Relaxed point defects in BaZn3O4 (P3121)

Each is one defect in a periodic cell, named by the atoms that it adds and removes. Nearby atoms may have rearranged, and its site needn't be the most stable one. Unless it was free, the lattice is the bulk crystal's, which may come from another functional.

One O vacancy (Ba12O47Zn36, charge +2), loosely relaxed in r2SCAN+rVV10:
95
Lattice="10.8018 0 0 5.4009 9.3546 0 0 0 13.0345" pbc="T T T"
Ba 7.103 2.909 0.006
Ba 1.734 2.875 0.149
O 9.721 2.679 0.649
O 12.393 7.34 0.628
O 4.331 2.68 0.663
O 6.991 7.363 0.658
Zn 4.81 4.528 1.1
Zn 10.205 4.524 1.064
Zn 12.881 9.178 1.111
Zn 7.472 9.174 1.153
O 9.259 5.903 2.02
O 1.12 1.192 2.137
O 6.534 1.199 2.085
O 3.833 5.873 2.071
Zn 4.572 1.444 2.196
Zn 9.949 1.423 2.164
Zn 7.287 6.111 2.161
Zn 12.672 6.117 2.169
O 6.504 4.294 2.265
O 11.864 4.299 2.31
O 9.171 8.993 2.277
O 14.582 8.962 2.255
Zn 7.2 2.773 3.22
Zn 4.515 7.454 3.203
Zn 9.911 7.48 3.196
Zn 1.767 2.776 3.259
O 3.596 2.299 3.73
O 9.031 2.281 3.704
O 6.341 6.94 3.695
O 11.727 6.99 3.679
Ba 4.764 4.663 4.315
Ba 10.055 4.678 4.293
Ba 12.865 9.351 4.336
Ba 7.399 9.312 4.351
O 6.324 2.371 4.993
O 14.457 7.036 4.976
O 9.026 7.055 4.97
O 11.715 2.358 5.067
Zn 4.508 1.872 5.441
Zn 7.2 6.504 5.449
Zn 12.618 6.597 5.408
Zn 9.841 1.907 5.471
Zn 12.74 3.485 6.177
O 3.829 0.365 6.434
O 9.217 0.374 6.447
O 6.446 5.025 6.436
O 11.813 5.137 6.381
Zn 10.07 7.862 6.416
Zn 7.257 3.225 6.522
Zn 15.354 7.896 6.518
O 9.225 3.481 6.623
O 6.534 8.053 6.607
O 11.977 8.157 6.597
O 3.747 3.427 6.673
Zn 10.117 4.915 7.523
Zn 7.81 9.022 7.537
Zn 7.506 0.181 7.57
Zn 4.744 4.845 7.565
O 4.287 6.67 8.049
O 9.624 6.74 8.019
O 7.011 2 8.063
Ba 4.397 1.779 8.714
Ba 9.841 1.758 8.675
Ba 12.486 6.473 8.662
Ba 7.036 6.307 8.761
O 5.524 4.235 9.322
O 10.949 4.286 9.259
O 13.693 9.005 9.337
O 8.259 9.045 9.367
Zn 6.908 2.937 9.829
Zn 9.6 7.633 9.816
Zn 15.015 7.646 9.807
Zn 12.212 3.292 10.204
O 8.592 3.078 10.739
O 11.278 7.769 10.746
O 3.164 3.098 10.79
O 5.888 7.786 10.76
Zn 1.628 0.024 10.917
O 11.303 1.667 10.938
Zn 4.37 4.688 10.872
Zn 9.714 4.681 10.861
O 13.978 6.261 10.923
Zn 12.473 9.354 10.868
O 5.865 1.581 10.961
O 8.586 6.285 10.963
Zn 9.632 1.731 11.935
Zn 12.322 6.401 11.905
Zn 4.222 1.717 11.953
Zn 6.925 6.431 11.951
O 11.043 4.965 12.299
O 2.851 0.399 12.415
O 8.282 0.393 12.389
O 5.598 5.061 12.372
Ba 4.379 7.584 13.029
Ba 9.81 7.635 13.025

One Ba vacancy (Ba11O48Zn36, charge -2), loosely relaxed in r2SCAN+rVV10:
95
Lattice="10.8018 0 0 5.4009 9.3546 0 0 0 13.0345" pbc="T T T"
Ba 4.405 7.604 0.012
Ba 9.783 7.568 0.02
Ba 1.702 2.855 0.064
O 4.33 2.668 0.609
O 7.016 7.317 0.634
O 9.673 2.678 0.653
O 12.402 7.32 0.654
Zn 4.769 4.497 1.132
Zn 10.235 4.495 1.15
Zn 12.855 9.161 1.112
Zn 7.49 9.093 1.327
O 1.072 1.163 2.03
O 6.547 1.215 2.059
O 3.832 5.894 2.063
O 9.252 5.873 2.089
Zn 4.567 1.433 2.162
Zn 9.945 1.417 2.183
O 6.488 4.27 2.242
Zn 7.293 6.083 2.171
Zn 12.654 6.054 2.201
O 9.268 8.968 2.207
O 11.906 4.209 2.303
O 14.537 8.966 2.25
Zn 7.191 2.782 3.242
Zn 4.543 7.524 3.226
Zn 1.778 2.454 3.333
Zn 9.797 7.532 3.334
O 3.689 2.382 3.624
O 6.323 6.949 3.624
O 9.021 2.272 3.711
O 11.706 6.974 3.691
Ba 7.41 0.002 4.342
Ba 10.163 4.64 4.336
Ba 4.766 4.707 4.351
O 6.304 2.381 4.989
O 14.424 7.085 4.966
O 11.722 2.411 5.062
O 9.096 6.975 5.061
Zn 7.184 6.911 5.348
Zn 4.392 1.828 5.351
Zn 12.594 6.571 5.436
Zn 9.942 1.835 5.452
O 9.137 0.392 6.431
O 6.509 5.15 6.383
O 11.889 5.087 6.44
O 3.868 0.388 6.475
Zn 1.894 3.272 6.515
Zn 7.253 3.302 6.481
Zn 9.974 7.925 6.522
Zn 15.347 7.941 6.495
O 3.852 3.488 6.598
O 9.233 3.464 6.619
O 11.954 8.141 6.622
O 6.473 8.198 6.65
Zn 2.09 0.265 7.355
Zn 4.836 4.864 7.537
Zn 7.456 0.194 7.574
Zn 10.171 4.859 7.552
O 7.001 2.036 8.027
O 4.276 6.684 8.029
O 1.615 2.039 8.051
O 9.732 6.689 8.073
Ba 7.102 6.5 8.617
Ba 4.381 1.788 8.655
Ba 9.807 1.753 8.667
Ba 12.483 6.44 8.691
O 5.588 4.331 9.333
O 10.97 4.296 9.33
O 8.27 9 9.303
O 13.673 8.981 9.332
Zn 6.92 2.973 9.782
Zn 12.314 2.962 9.828
Zn 15.024 7.629 9.786
Zn 9.613 7.679 9.813
O 3.183 3.092 10.781
O 8.585 3.083 10.755
O 5.88 7.769 10.757
O 11.285 7.767 10.782
Zn 1.689 0 10.86
Zn 7.07 0 10.862
O 5.883 1.588 10.93
Zn 4.37 4.676 10.862
Zn 9.77 4.677 10.859
O 8.583 6.264 10.932
O 11.281 1.587 10.958
O 13.988 6.272 10.958
Zn 4.211 1.678 11.902
Zn 9.622 1.73 11.93
Zn 6.914 6.395 11.889
Zn 12.321 6.384 11.932
O 2.872 0.356 12.416
O 8.275 0.375 12.389
O 10.99 5.027 12.388
O 5.571 5.062 12.391
Ba 7.082 2.911 13.019

One Ba vacancy (Ba11O48Zn36, charge -1, atomic moments summing to 0.9 μB), loosely relaxed in r2SCAN+rVV10:
95
Lattice="10.8018 0 0 5.4009 9.3546 0 0 0 13.0345" pbc="T T T"
Ba 4.41 7.597 -0.001
Ba 9.78 7.57 0.007
Ba 1.712 2.864 0.054
O 4.336 2.67 0.619
O 7.018 7.321 0.642
O 9.684 2.675 0.664
O 12.408 7.321 0.662
Zn 4.775 4.504 1.129
Zn 12.861 9.163 1.111
Zn 10.238 4.498 1.152
Zn 7.492 9.097 1.32
O 1.073 1.161 2.038
O 6.544 1.21 2.064
O 3.831 5.897 2.068
O 9.251 5.875 2.092
Zn 4.57 1.431 2.159
Zn 9.947 1.418 2.184
O 6.493 4.271 2.246
Zn 7.295 6.081 2.168
Zn 12.654 6.054 2.2
O 9.264 8.975 2.213
O 11.912 4.211 2.311
O 14.548 8.972 2.254
Zn 7.193 2.778 3.235
Zn 4.54 7.518 3.22
Zn 1.771 2.456 3.331
Zn 9.8 7.532 3.329
O 3.677 2.363 3.628
O 6.319 6.944 3.625
O 9.019 2.26 3.713
O 11.701 6.973 3.693
Ba 10.154 4.648 4.34
Ba 4.763 4.708 4.35
Ba 12.804 9.352 4.347
O 6.296 2.38 4.98
O 14.421 7.092 4.96
O 11.717 2.415 5.054
O 9.081 6.988 5.054
Zn 4.396 1.823 5.357
Zn 12.594 6.572 5.441
Zn 7.176 6.911 5.352
Zn 9.94 1.834 5.457
O 9.141 0.387 6.428
O 6.509 5.147 6.375
O 11.89 5.085 6.437
O 3.859 0.384 6.471
Zn 1.892 3.274 6.515
Zn 7.251 3.301 6.48
Zn 9.972 7.925 6.523
Zn 15.346 7.938 6.495
O 3.852 3.484 6.589
O 9.232 3.461 6.612
O 11.95 8.145 6.615
O 6.471 8.201 6.643
Zn 2.085 0.263 7.366
Zn 4.836 4.861 7.536
Zn 7.458 0.192 7.576
Zn 10.172 4.854 7.556
O 1.617 2.039 8.045
O 7.004 2.036 8.021
O 4.281 6.684 8.02
O 9.736 6.687 8.067
Ba 7.112 6.497 8.62
Ba 4.379 1.782 8.671
Ba 9.81 1.757 8.676
Ba 12.487 6.441 8.696
O 5.586 4.328 9.327
O 10.97 4.293 9.328
O 8.265 8.998 9.299
O 13.673 8.98 9.33
Zn 6.92 2.972 9.782
Zn 12.317 2.962 9.827
Zn 15.024 7.628 9.784
Zn 9.611 7.679 9.81
O 3.183 3.092 10.784
O 8.586 3.083 10.758
O 5.88 7.768 10.756
O 11.284 7.767 10.781
Zn 1.688 0.001 10.861
Zn 7.069 0.001 10.861
O 5.883 1.591 10.937
Zn 4.371 4.677 10.861
Zn 9.771 4.679 10.86
O 8.583 6.265 10.933
O 11.282 1.589 10.962
O 13.987 6.273 10.958
Zn 4.209 1.679 11.905
Zn 9.623 1.731 11.93
Zn 6.916 6.397 11.89
Zn 12.321 6.386 11.931
O 2.866 0.361 12.424
O 8.275 0.379 12.393
O 10.989 5.031 12.394
O 5.573 5.065 12.393
Ba 7.089 2.914 13.013

One Zn vacancy (Ba12O48Zn35, charge -2), loosely relaxed in r2SCAN+rVV10:
95
Lattice="10.8018 0 0 5.4009 9.3546 0 0 0 13.0345" pbc="T T T"
Ba 1.69 2.89 0.044
O 4.317 2.673 0.625
O 9.661 2.665 0.649
O 6.984 7.371 0.62
O 12.376 7.339 0.656
Zn 4.772 4.505 1.111
Zn 10.174 4.496 1.129
Zn 12.863 9.177 1.112
Zn 7.46 9.164 1.24
O 6.533 1.217 2.056
O 3.828 5.889 2.064
O 9.238 5.894 2.068
Zn 7.273 6.125 2.126
O 1.12 1.198 2.171
Zn 4.558 1.444 2.162
Zn 9.969 1.426 2.174
O 6.503 4.306 2.2
Zn 12.662 6.115 2.189
O 11.874 4.295 2.281
O 9.179 8.984 2.313
O 14.552 8.979 2.259
Zn 7.249 2.813 3.151
Zn 4.529 7.498 3.207
Zn 1.803 2.784 3.259
Zn 9.859 7.468 3.266
O 6.361 7.008 3.626
O 9.054 2.298 3.684
O 3.667 2.387 3.653
O 11.711 6.984 3.692
Ba 4.779 4.729 4.337
Ba 7.376 0.017 4.371
Ba 10.125 4.676 4.359
Ba 2.095 0.068 4.635
O 6.43 2.481 4.911
O 14.407 7.062 4.92
O 11.725 2.439 5.006
O 9.039 6.997 5.012
Zn 4.623 1.982 5.388
Zn 7.169 6.556 5.417
Zn 12.608 6.552 5.441
Zn 9.905 1.879 5.452
O 4.156 0.367 6.192
O 9.15 0.379 6.39
O 6.524 5.041 6.44
O 11.854 5.082 6.416
Zn 7.298 3.243 6.529
Zn 12.693 3.287 6.545
O 3.875 3.514 6.545
Zn 10.024 7.89 6.515
Zn 15.348 7.892 6.463
O 6.445 8.044 6.465
O 9.267 3.438 6.636
O 12.019 8.08 6.636
Zn 7.48 0.161 7.585
Zn 4.857 4.808 7.61
Zn 10.165 4.833 7.61
O 6.927 1.968 7.982
O 4.261 6.657 8.032
O 1.618 2.234 8.118
O 9.728 6.686 8.055
Ba 4.13 1.558 8.542
Ba 9.924 1.664 8.648
Ba 7.079 6.74 8.589
Ba 12.493 6.407 8.689
O 13.674 8.971 9.341
O 5.631 4.37 9.364
O 10.911 4.351 9.396
O 8.392 8.917 9.621
Zn 6.845 2.889 9.715
Zn 12.321 3.063 9.847
Zn 14.991 7.602 9.795
Zn 9.67 7.545 9.873
O 8.545 2.999 10.709
O 3.171 3.114 10.831
O 11.336 7.707 10.813
O 5.829 7.802 10.788
Zn 12.446 9.345 10.846
Zn 1.674 0.02 10.933
O 5.825 1.544 10.896
Zn 9.685 4.615 10.895
Zn 4.38 4.664 10.851
O 11.289 1.612 11
O 8.56 6.21 10.991
O 13.981 6.248 10.972
Zn 4.178 1.691 11.874
Zn 9.595 1.709 11.901
Zn 12.31 6.345 11.939
Zn 6.881 6.406 11.87
O 8.25 0.37 12.389
O 10.953 5.021 12.405
O 5.559 5.076 12.399
O 2.84 0.421 12.519
Ba 7.048 2.904 12.951
Ba 9.758 7.61 13.026
Ba 15.171 7.589 13.028

One Zn vacancy (Ba12O48Zn35, charge -1, atomic moments summing to 0.9 μB), loosely relaxed in r2SCAN+rVV10:
95
Lattice="10.8018 0 0 5.4009 9.3546 0 0 0 13.0345" pbc="T T T"
Ba 9.771 7.612 0.002
Ba 15.17 7.597 0.001
Ba 1.689 2.895 0.053
O 4.32 2.678 0.628
O 9.669 2.666 0.645
O 6.99 7.371 0.619
O 12.382 7.343 0.653
Zn 4.776 4.511 1.106
Zn 10.174 4.498 1.127
Zn 12.866 9.181 1.109
Zn 7.461 9.168 1.235
O 6.531 1.218 2.055
O 3.828 5.889 2.063
O 9.237 5.894 2.07
Zn 7.273 6.125 2.128
O 1.12 1.197 2.17
Zn 4.558 1.445 2.164
Zn 9.968 1.426 2.172
O 6.501 4.309 2.207
Zn 12.662 6.117 2.185
O 11.873 4.297 2.284
O 9.174 8.986 2.318
O 14.553 8.98 2.26
Zn 7.245 2.812 3.152
Zn 4.522 7.496 3.206
Zn 1.798 2.784 3.257
Zn 9.859 7.468 3.266
O 6.355 7.002 3.633
O 9.049 2.296 3.684
O 3.658 2.375 3.663
O 11.705 6.978 3.694
Ba 4.768 4.719 4.328
Ba 7.37 0.016 4.362
Ba 10.125 4.671 4.359
Ba 2.095 0.069 4.618
O 6.424 2.484 4.917
O 14.403 7.057 4.924
O 11.723 2.433 5.009
O 9.032 6.998 5.016
Zn 9.898 1.878 5.448
Zn 4.623 1.97 5.388
Zn 7.167 6.548 5.414
Zn 12.599 6.551 5.439
O 4.142 0.366 6.205
O 9.151 0.376 6.394
O 6.513 5.04 6.444
O 11.856 5.076 6.418
Zn 7.301 3.241 6.526
Zn 12.694 3.287 6.528
Zn 10.021 7.89 6.516
Zn 15.335 7.89 6.461
O 6.435 8.03 6.469
O 9.262 3.44 6.639
O 3.869 3.508 6.555
O 12.011 8.08 6.636
Zn 7.477 0.161 7.578
Zn 4.853 4.808 7.608
Zn 10.166 4.835 7.607
O 6.925 1.97 7.984
O 4.276 6.662 8.029
O 1.636 2.246 8.113
O 9.729 6.687 8.059
Ba 4.148 1.559 8.549
Ba 9.923 1.68 8.644
Ba 7.082 6.699 8.6
Ba 12.5 6.406 8.685
O 13.678 8.977 9.336
O 10.917 4.345 9.392
O 5.62 4.358 9.359
O 8.384 8.912 9.628
Zn 6.847 2.889 9.723
Zn 14.991 7.607 9.801
Zn 12.321 3.061 9.856
Zn 9.671 7.541 9.878
O 8.549 3.008 10.704
O 3.173 3.116 10.825
O 11.337 7.712 10.804
O 5.842 7.804 10.78
Zn 12.451 9.346 10.847
Zn 1.669 0.017 10.946
O 5.826 1.545 10.891
Zn 9.693 4.616 10.894
Zn 4.379 4.666 10.853
O 11.296 1.611 10.99
O 8.562 6.214 10.981
O 13.986 6.254 10.966
Zn 4.187 1.704 11.883
Zn 9.599 1.715 11.9
Zn 6.887 6.406 11.878
Zn 12.313 6.352 11.938
O 8.255 0.375 12.382
O 10.953 5.026 12.4
O 5.562 5.079 12.393
O 2.844 0.426 12.511
Ba 7.054 2.904 12.96

One interstitial O atom (Ba12O49Zn36, charge -2), relaxed in r2SCAN+rVV10:
97
Lattice="10.8018 0 0 5.4009 9.3546 0 0 0 13.0345" pbc="T T T"
Ba 9.752 7.556 0.005
Ba 15.133 7.622 0.036
O 5.549 0.4 0.08
O 12.461 7.243 0.642
O 9.672 2.671 0.658
O 4.209 2.767 0.673
O 6.96 7.325 0.666
Zn 12.606 9.203 0.973
Zn 4.791 4.54 1.118
Zn 10.203 4.486 1.115
Zn 7.454 9.166 1.133
Zn 4.688 1.299 1.968
O 1.115 1.203 2.089
O 9.263 5.846 2.12
O 3.876 5.897 2.133
Zn 9.934 1.41 2.169
Zn 7.295 6.105 2.176
Zn 12.706 6.084 2.185
O 6.657 1.271 2.277
O 6.51 4.311 2.263
O 11.915 4.274 2.265
O 9.112 8.924 2.328
O 14.598 8.957 2.302
Zn 1.881 2.759 3.182
Zn 9.916 7.448 3.235
Zn 7.255 2.84 3.271
Zn 4.539 7.479 3.25
O 3.693 2.244 3.652
O 9.092 2.324 3.736
O 6.365 6.966 3.718
O 11.755 6.965 3.707
Ba 2.041 0.009 4.339
Ba 7.477 0.009 4.338
Ba 4.755 4.656 4.32
Ba 10.193 4.666 4.343
O 6.359 2.411 5.026
O 11.772 2.393 4.979
O 9.06 7.04 5.01
O 14.462 7.038 5.014
Zn 4.521 1.882 5.419
Zn 9.942 1.892 5.48
Zn 7.223 6.576 5.47
Zn 12.62 6.586 5.472
O 3.792 0.391 6.417
O 9.205 0.392 6.446
O 6.486 5.083 6.433
O 11.899 5.076 6.436
Zn 1.883 3.253 6.504
Zn 7.294 3.274 6.516
Zn 9.98 7.931 6.518
Zn 15.378 7.929 6.525
O 3.84 3.488 6.589
O 9.264 3.485 6.609
O 6.545 8.16 6.61
O 11.944 8.158 6.621
Zn 2.088 0.189 7.562
Zn 7.474 0.181 7.602
Zn 4.769 4.873 7.555
Zn 10.184 4.869 7.569
O 1.565 2.014 8.017
O 7.015 2.033 8.013
O 4.283 6.706 8.049
O 9.677 6.696 8.036
Ba 4.376 1.795 8.69
Ba 9.755 1.769 8.711
Ba 12.483 6.448 8.7
Ba 7.05 6.47 8.696
O 5.555 4.347 9.307
O 10.95 4.317 9.325
O 8.248 8.986 9.329
O 13.618 8.985 9.363
Zn 6.918 3.015 9.768
Zn 12.308 2.985 9.783
Zn 9.594 7.645 9.81
Zn 14.96 7.656 9.84
O 3.162 3.066 10.732
O 11.273 7.714 10.725
Zn 1.604 0.012 10.847
O 5.875 1.68 10.765
O 8.564 3.12 10.771
O 5.84 7.772 10.766
O 11.248 1.624 10.9
Zn 4.344 4.624 10.877
Zn 9.734 4.693 10.864
O 13.973 6.24 10.945
O 8.534 6.274 10.919
Zn 6.944 0.034 10.967
Zn 9.614 1.753 11.92
Zn 6.881 6.405 11.926
Zn 12.303 6.376 11.911
Zn 4.332 1.493 12.042
O 8.347 0.364 12.348
O 2.713 0.377 12.396
O 5.568 5.047 12.377
O 10.959 5.026 12.374
Ba 7 2.803 13.033
Ba 1.715 2.883 12.99

One interstitial O atom (Ba12O49Zn36, charge -1, atomic moments summing to 0.9 μB), relaxed in r2SCAN+rVV10:
97
Lattice="10.8018 0 0 5.4009 9.3546 0 0 0 13.0345" pbc="T T T"
Ba 9.762 7.562 0.009
Ba 15.152 7.608 0.014
O 5.612 0.534 0.136
O 12.438 7.275 0.641
O 9.671 2.675 0.653
O 4.195 2.778 0.687
O 6.976 7.334 0.655
Zn 12.72 9.195 1.006
Zn 4.786 4.548 1.123
Zn 10.194 4.493 1.122
Zn 7.464 9.173 1.124
O 1.112 1.198 2.081
Zn 4.599 1.384 2.052
O 3.861 5.906 2.118
O 9.247 5.864 2.106
O 6.585 1.24 2.228
Zn 9.938 1.413 2.161
Zn 7.28 6.116 2.181
Zn 12.692 6.094 2.181
O 6.504 4.305 2.269
O 11.897 4.284 2.268
O 9.14 8.948 2.307
O 14.558 8.967 2.271
Zn 1.835 2.766 3.195
Zn 4.512 7.486 3.235
Zn 9.911 7.457 3.235
Zn 7.237 2.83 3.264
O 3.661 2.264 3.666
O 9.06 2.306 3.718
O 6.342 6.979 3.708
O 11.745 6.965 3.707
Ba 2.034 0.007 4.343
Ba 7.454 0.002 4.346
Ba 4.734 4.669 4.33
Ba 10.17 4.671 4.348
O 6.349 2.4 5.008
O 11.752 2.387 4.98
O 9.045 7.045 5
O 14.448 7.053 5.002
Zn 4.511 1.883 5.429
Zn 9.924 1.892 5.473
Zn 7.21 6.573 5.462
Zn 12.614 6.578 5.471
O 3.791 0.381 6.413
O 9.199 0.385 6.434
O 6.485 5.07 6.423
O 11.898 5.065 6.433
Zn 1.878 3.242 6.505
Zn 7.286 3.26 6.515
Zn 4.574 7.919 6.521
Zn 9.972 7.916 6.518
O 3.84 3.475 6.593
O 9.255 3.477 6.614
O 6.541 8.153 6.611
O 11.938 8.151 6.619
Zn 2.089 0.178 7.563
Zn 7.484 0.171 7.587
Zn 4.776 4.858 7.556
Zn 10.191 4.855 7.576
O 1.584 2.007 8.026
O 7.01 2.016 8.023
O 4.288 6.688 8.043
O 9.691 6.684 8.046
Ba 4.38 1.769 8.684
Ba 9.775 1.757 8.7
Ba 12.486 6.445 8.698
Ba 7.068 6.451 8.689
O 5.558 4.317 9.316
O 10.973 4.3 9.333
O 8.255 8.976 9.328
O 13.65 8.969 9.342
Zn 6.916 2.989 9.774
Zn 12.328 2.961 9.794
Zn 9.601 7.642 9.814
Zn 14.99 7.633 9.823
O 5.875 1.623 10.821
O 3.187 3.045 10.762
O 8.566 3.106 10.762
O 11.275 7.748 10.754
O 5.86 7.766 10.763
Zn 1.629 0.005 10.855
Zn 7.026 0.013 10.906
O 11.266 1.609 10.916
Zn 4.349 4.633 10.875
Zn 9.749 4.683 10.858
O 13.973 6.239 10.946
O 8.554 6.267 10.933
Zn 9.624 1.746 11.916
Zn 6.892 6.403 11.918
Zn 12.306 6.38 11.913
Zn 4.295 1.6 12.015
O 8.347 0.363 12.345
O 2.784 0.379 12.392
O 10.955 5.04 12.382
O 5.571 5.05 12.382
Ba 1.691 2.898 13.006
Ba 7.036 2.857 13.03

One interstitial Ba atom (Ba13O48Zn36, charge +2), loosely relaxed in r2SCAN+rVV10:
97
Lattice="10.8018 0 0 5.4009 9.3546 0 0 0 13.0345" pbc="T T T"
Ba 1.702 2.889 0.064
O 12.336 7.295 0.528
O 9.62 2.631 0.609
O 4.34 2.656 0.628
O 6.975 7.34 0.581
Zn 10.042 4.507 1.037
Zn 12.782 9.103 1.002
Zn 4.835 4.47 1.123
Zn 7.495 9.15 1.063
Zn 9.687 1.092 1.766
O 0.904 1.005 1.966
O 6.634 1.179 2.016
Zn 12.532 6.151 2.026
Zn 4.655 1.428 2.13
O 3.744 5.711 2.142
O 9.246 5.934 2.06
Zn 7.306 6.183 2.1
O 6.683 4.269 2.158
O 14.429 8.74 2.239
O 9.223 8.985 2.157
O 11.611 4.242 2.259
Zn 11.2 2.504 3.062
Zn 7.401 2.686 3.059
Zn 9.959 7.513 3.139
Zn 4.481 7.331 3.254
O 9.255 2.227 3.571
O 3.968 2.23 3.743
O 11.741 6.859 3.698
O 6.398 7.051 3.668
Ba 2.542 4.262 4.104
Ba 2.202 0.173 4.271
Ba 12.854 9.313 4.305
Ba 5.498 4.682 4.378
Ba 9.79 4.837 4.482
O 9.079 7.252 4.936
O 6.627 2.395 4.973
O 11.701 2.407 4.993
O 14.452 6.86 5.013
Zn 9.911 1.838 5.513
Zn 4.727 1.9 5.492
Zn 7.277 6.82 5.521
Zn 12.552 6.683 5.561
O 9.153 0.327 6.382
O 11.88 5.028 6.371
O 3.857 0.461 6.462
O 3.873 3.538 6.511
O 6.768 5.144 6.48
Zn 4.574 7.891 6.477
Zn 9.972 7.992 6.548
Zn 7.39 3.239 6.612
O 11.93 8.191 6.609
O 6.522 8.277 6.569
Zn 12.633 3.235 6.734
O 9.34 3.397 6.66
Zn 2.15 0.178 7.576
Zn 7.498 0.181 7.573
Zn 10.192 4.822 7.629
Zn 4.82 4.858 7.553
O 6.993 1.991 8.038
O 4.34 6.681 8.017
O 9.7 6.667 7.983
O 1.63 1.985 8.126
Ba 9.841 1.672 8.71
Ba 4.387 1.788 8.722
Ba 12.517 6.432 8.666
Ba 7.08 6.486 8.716
O 5.584 4.293 9.31
O 11.007 4.299 9.34
O 13.676 8.943 9.311
O 8.292 8.959 9.332
Zn 6.931 2.951 9.77
Zn 9.638 7.611 9.752
Zn 15.03 7.623 9.79
Zn 12.314 2.977 9.895
O 8.602 3.039 10.706
O 11.293 7.719 10.71
O 3.187 3.091 10.813
Zn 9.745 4.643 10.832
Zn 4.369 4.665 10.845
O 5.868 7.777 10.776
Zn 12.461 9.319 10.826
O 5.882 1.549 10.92
O 8.574 6.232 10.913
O 13.975 6.239 10.907
Zn 7.071 9.348 10.858
O 11.304 1.591 10.98
Zn 12.277 6.305 11.814
Zn 4.222 1.701 11.906
Zn 9.614 1.685 11.868
Zn 6.91 6.374 11.881
O 8.295 0.327 12.364
O 2.871 0.386 12.374
O 10.95 4.99 12.363
O 5.559 5.052 12.386
Ba 7.06 2.899 12.907
Ba 9.754 7.582 12.924
Ba 4.354 7.481 12.999

One interstitial Zn atom (Ba12O48Zn37, charge +2), loosely relaxed in r2SCAN+rVV10:
97
Lattice="10.8018 0 0 5.4009 9.3546 0 0 0 13.0345" pbc="T T T"
O 9.69 2.665 0.618
O 12.4 7.347 0.614
O 6.994 7.33 0.663
O 4.194 2.852 0.758
Zn 5.163 4.759 1.039
Zn 10.167 4.506 1.077
Zn 7.481 9.163 1.117
Zn 12.846 9.177 1.108
O 1.038 1.128 2.054
O 6.519 1.221 2.055
Zn 9.864 1.377 2.113
O 3.806 5.738 2.103
O 9.327 5.904 2.075
Zn 4.588 1.4 2.17
Zn 3.184 3.843 2.154
O 12.034 4.247 2.229
Zn 7.378 6.177 2.227
Zn 12.597 6.241 2.172
O 6.602 4.34 2.281
O 14.523 8.906 2.26
O 9.174 8.992 2.28
Zn 7.216 2.772 3.214
Zn 9.926 7.492 3.231
Zn 12.226 2.581 3.298
Zn 4.511 7.481 3.258
O 3.527 2.476 3.573
O 9.046 2.282 3.673
O 6.342 6.968 3.718
O 11.734 6.965 3.727
Ba 10.109 4.694 4.376
Ba 7.434 9.306 4.373
Ba 12.794 9.351 4.373
Ba 4.904 4.759 4.497
O 6.299 2.402 4.955
O 9.041 7.07 4.972
O 14.44 7.054 4.981
O 11.678 2.307 5.08
Zn 4.469 1.938 5.442
Zn 9.824 1.868 5.473
Zn 12.627 6.549 5.489
Zn 7.253 6.567 5.53
O 9.142 0.349 6.422
O 3.779 0.402 6.364
O 11.871 5.042 6.41
Zn 7.26 3.218 6.531
Zn 12.668 3.247 6.536
O 6.53 5.058 6.485
Zn 9.979 7.933 6.513
Zn 15.369 7.914 6.528
O 3.837 3.484 6.597
O 9.217 3.474 6.59
O 6.54 8.133 6.619
O 11.939 8.127 6.615
Zn 7.468 0.138 7.605
Zn 2.086 0.159 7.573
Zn 4.777 4.833 7.615
Zn 10.168 4.842 7.574
O 1.615 1.992 8.033
O 6.982 1.982 8.042
O 4.295 6.672 8.041
O 9.684 6.68 8.014
Ba 9.788 1.755 8.644
Ba 4.389 1.742 8.682
Ba 7.087 6.426 8.728
Ba 12.491 6.42 8.688
O 5.556 4.27 9.337
O 10.965 4.291 9.323
O 8.288 8.971 9.326
O 13.668 8.981 9.359
Zn 6.907 2.947 9.796
Zn 12.314 2.953 9.754
Zn 9.641 7.629 9.768
Zn 15.02 7.641 9.787
O 8.575 3.082 10.749
O 3.152 3.089 10.769
Zn 4.341 4.678 10.835
Zn 9.757 4.677 10.84
O 11.289 7.748 10.757
O 5.877 7.783 10.773
Zn 7.076 9.352 10.83
O 11.24 1.544 10.888
O 8.619 6.286 10.949
Zn 12.429 9.351 10.859
O 5.85 1.602 11.004
O 13.995 6.271 10.961
Zn 9.568 1.681 11.838
Zn 4.178 1.776 11.933
Zn 12.316 6.365 11.888
Zn 6.961 6.454 11.894
O 5.658 5.066 12.285
O 2.861 0.417 12.41
O 8.245 0.38 12.398
O 10.969 5.048 12.387
Ba 12.319 2.801 12.868
Ba 7.12 2.883 12.993
Ba 9.805 7.619 12.993
Ba 15.177 7.625 12.989
